Relaxed crystal structures

Sc2ZrB5 (Cmcm), relaxed in r2SCAN:
{"group": "Cmcm", "cell": {"a": 3.532, "b": 31.264, "c": 3.164}, "sites": [["Sc", "4c", 0, 0.4567, 0.25], ["Sc", "4c", 0, 0.6307, 0.25], ["Zr", "4c", 0, 0.283, 0.25], ["B", "4c", 0, 0.0146, 0.25], ["B", "4c", 0, 0.0724, 0.25], ["B", "4c", 0, 0.8988, 0.25], ["B", "4c", 0, 0.8405, 0.25], ["B", "4c", 0, 0.189, 0.25]]}

Sc2TiB5 (Cmcm), relaxed in r2SCAN:
{"group": "Cmcm", "cell": {"a": 3.457, "b": 30.219, "c": 3.117}, "sites": [["Sc", "4c", 0, 0.455, 0.25], ["Sc", "4c", 0, 0.6362, 0.25], ["Ti", "4c", 0, 0.2791, 0.25], ["B", "4c", 0, 0.0151, 0.25], ["B", "4c", 0, 0.0753, 0.25], ["B", "4c", 0, 0.8949, 0.25], ["B", "4c", 0, 0.834, 0.25], ["B", "4c", 0, 0.1976, 0.25]]}

Sc5Zr2B13 (Pm), relaxed in r2SCAN:
{"group": "Pm", "cell": {"a": 8.412, "b": 3.503, "c": 8.401, "beta": 120.05}, "sites": [["Sc", "1a", 0.2381, 0, 0.0476], ["Sc", "1a", 0.9517, 0, 0.1876], ["Sc", "1a", 0.809, 0, 0.7597], ["Sc", "1a", 0.6669, 0, 0.3322], ["Sc", "1a", 0.3833, 0, 0.476], ["Zr", "1a", 0.5213, 0, 0.902], ["Zr", "1a", 0.0951, 0, 0.6159], ["B", "1b", 0.2851, 0.5, 0.8569], ["B", "1b", 0.5718, 0.5, 0.7122], ["B", "1b", 0.8581, 0.5, 0.5683], ["B", "1b", 0.1425, 0.5, 0.4256], ["B", "1b", 0.4301, 0.5, 0.2875], ["B", "1b", 0.7114, 0.5, 0.1402], ["B", "1b", 0.2113, 0.5, 0.2613], ["B", "1b", 0.474, 0.5, 0.0973], ["B", "1b", 0.7395, 0.5, 0.9466], ["B", "1b", 0.0517, 0.5, 0.7903], ["B", "1b", 0.3335, 0.5, 0.6629], ["B", "1b", 0.6224, 0.5, 0.5234], ["B", "1b", 0.9024, 0.5, 0.3746]]}

Sc9Zr4Re23 (P31m), relaxed in r2SCAN:
{"group": "P31m", "cell": {"a": 9.15, "c": 8.653}, "sites": [["Zr", "1a", 0, 0, 0], ["Re", "1a", 0, 0, 0.5008], ["Re", "2b", "1/3", "2/3", -0.0004], ["Re", "2b", "1/3", "2/3", 0.5003], ["Sc", "3c", 0.6615, 0, 0.0637], ["Sc", "3c", 0.339, 0, 0.9379], ["Sc", "3c", 0.6639, 0, 0.4372], ["Zr", "3c", 0.3364, 0, 0.5615], ["Re", "3c", 0.1745, 0, 0.2599], ["Re", "3c", 0.825, 0, 0.7404], ["Re", "6d", 0.5039, 0.6673, 0.2497], ["Re", "6d", 0.4959, 0.3326, 0.7506]]}

Sc2ZrRe5 (R-3m), relaxed in r2SCAN:
{"group": "R-3m", "cell": {"a": 10.539, "c": 13.125}, "sites": [["Zr", "3a", 0, 0, 0], ["Zr", "6c", 0, 0, 0.3774], ["Sc", "18h", 0.8319, 0.6638, 0.0427], ["Re", "9e", 0.5, 0, 0], ["Re", "18h", 0.0841, 0.1682, 0.1715], ["Re", "18g", 0.7497, 0, 0.5]]}

Sc2ZrRe3Os2 (R-3m), relaxed in r2SCAN:
{"group": "R-3m", "cell": {"a": 10.603, "c": 12.783}, "sites": [["Zr", "3a", 0, 0, 0], ["Zr", "6c", 0, 0, 0.3739], ["Sc", "18h", 0.8315, 0.663, 0.0441], ["Re", "9e", 0.5, 0, 0], ["Os", "18h", 0.0846, 0.1692, 0.1696], ["Re", "18g", 0.7524, 0, 0.5]]}

Sc2ZrW2ReOs2 (R-3m), relaxed in r2SCAN:
{"group": "R-3m", "cell": {"a": 10.631, "c": 13.04}, "sites": [["Zr", "3a", 0, 0, 0], ["Zr", "6c", 0, 0, 0.3736], ["Sc", "18h", 0.8321, 0.6642, 0.0436], ["Re", "9e", 0.5, 0, 0], ["Os", "18h", 0.0847, 0.1694, 0.1701], ["W", "18g", 0.75, 0, 0.5]]}

Sc2ZrTaOs4 (P4/mmm), relaxed in r2SCAN:
{"group": "P4/mmm", "cell": {"a": 4.533, "c": 6.426}, "sites": [["Zr", "1a", 0, 0, 0], ["Sc", "1b", 0, 0, 0.5], ["Sc", "1c", 0.5, 0.5, 0], ["Ta", "1d", 0.5, 0.5, 0.5], ["Os", "4i", 0, 0.5, 0.2573]]}

Sc2ZrWOs4 (P4/mmm), relaxed in r2SCAN:
{"group": "P4/mmm", "cell": {"a": 4.503, "c": 6.414}, "sites": [["Zr", "1a", 0, 0, 0], ["Sc", "1b", 0, 0, 0.5], ["Sc", "1c", 0.5, 0.5, 0], ["W", "1d", 0.5, 0.5, 0.5], ["Os", "4i", 0, 0.5, 0.2612]]}

Sc2ZrTaOs3Ir (Pmm2), relaxed in r2SCAN:
{"group": "Pmm2", "cell": {"a": 4.531, "b": 4.543, "c": 6.439}, "sites": [["Zr", "1a", 0, 0, 0], ["Sc", "1a", 0, 0, 0.4972], ["Sc", "1d", 0.5, 0.5, -0.0033], ["Ta", "1d", 0.5, 0.5, 0.4916], ["Os", "1b", 0, 0.5, 0.2543], ["Os", "1b", 0, 0.5, 0.7394], ["Os", "1c", 0.5, 0, 0.2556], ["Ir", "1c", 0.5, 0, 0.741]]}

Sc2ZrTaReOs3 (Pmm2), relaxed in r2SCAN:
{"group": "Pmm2", "cell": {"a": 4.544, "b": 4.532, "c": 6.446}, "sites": [["Zr", "1a", 0, 0, 0], ["Sc", "1a", 0, 0, 0.4984], ["Sc", "1d", 0.5, 0.5, 0.0023], ["Ta", "1d", 0.5, 0.5, 0.5025], ["Os", "1b", 0, 0.5, 0.258], ["Os", "1b", 0, 0.5, 0.7431], ["Os", "1c", 0.5, 0, 0.2571], ["Re", "1c", 0.5, 0, 0.7429]]}

Sc2ZrWReOs3 (Pmm2), relaxed in r2SCAN:
{"group": "Pmm2", "cell": {"a": 4.519, "b": 4.496, "c": 6.43}, "sites": [["Zr", "1a", 0, 0, 0], ["Sc", "1a", 0, 0, 0.4983], ["Sc", "1d", 0.5, 0.5, 0.0039], ["W", "1d", 0.5, 0.5, 0.5072], ["Os", "1b", 0, 0.5, 0.262], ["Os", "1b", 0, 0.5, 0.7397], ["Os", "1c", 0.5, 0, 0.2589], ["Re", "1c", 0.5, 0, 0.7367]]}

Sc5Zr2Ta3Os10 (I4/mmm), relaxed in r2SCAN:
{"group": "I4/mmm", "cell": {"a": 4.524, "c": 32.083}, "sites": [["Ta", "2a", 0, 0, 0], ["Sc", "2b", 0, 0, 0.5], ["Sc", "4e", 0, 0, 0.1002], ["Zr", "4e", 0, 0, 0.3998], ["Ta", "4e", 0, 0, 0.2001], ["Sc", "4e", 0, 0, 0.2996], ["Os", "8g", 0, 0.5, 0.0487], ["Os", "8g", 0, 0.5, 0.1522], ["Os", "4d", 0, 0.5, 0.25]]}

Sc2ZrTaRu4 (P4/mmm), relaxed in r2SCAN:
{"group": "P4/mmm", "cell": {"a": 4.517, "c": 6.402}, "sites": [["Zr", "1a", 0, 0, 0], ["Sc", "1b", 0, 0, 0.5], ["Sc", "1c", 0.5, 0.5, 0], ["Ta", "1d", 0.5, 0.5, 0.5], ["Ru", "4i", 0, 0.5, 0.2575]]}

Sc5Zr2Ta3Os10 (C2/m), relaxed in r2SCAN:
{"group": "I2/m", "cell": {"a": 10.123, "b": 6.405, "c": 10.129, "beta": 89.95}, "sites": [["Ta", "2a", 0, 0, 0], ["Sc", "2b", 0, 0.5, 0], ["Zr", "4i", 0.4001, 0, 0.2], ["Ta", "4i", 0.7998, 0, 0.3998], ["Sc", "4i", 0.8999, 0, 0.7001], ["Sc", "4i", 0.3003, 0, 0.8999], ["Os", "8j", 0.1981, 0.25, 0.0949], ["Os", "8j", 0.8968, 0.2458, 0.1987], ["Os", "4h", 0.5, 0.2582, 0]]}

Sc5Zr2Ta3Os10 (R3m), relaxed in r2SCAN:
{"group": "R3m", "cell": {"a": 4.526, "c": 55.512}, "sites": [["Ta", "3a", 0, 0, 0], ["Sc", "3a", 0, 0, 0.0994], ["Sc", "3a", 0, 0, 0.1981], ["Sc", "3a", 0, 0, 0.3001], ["Ta", "3a", 0, 0, 0.3996], ["Ta", "3a", 0, 0, 0.498], ["Zr", "3a", 0, 0, 0.6], ["Sc", "3a", 0, 0, 0.6997], ["Sc", "3a", 0, 0, 0.7981], ["Zr", "3a", 0, 0, 0.8981], ["Os", "3a", 0, 0, 0.0491], ["Os", "3a", 0, 0, 0.1496], ["Os", "3a", 0, 0, 0.2493], ["Os", "3a", 0, 0, 0.3498], ["Os", "3a", 0, 0, 0.4486], ["Os", "3a", 0, 0, 0.5478], ["Os", "3a", 0, 0, 0.6509], ["Os", "3a", 0, 0, 0.7477], ["Os", "3a", 0, 0, 0.8475], ["Os", "3a", 0, 0, 0.9507]]}
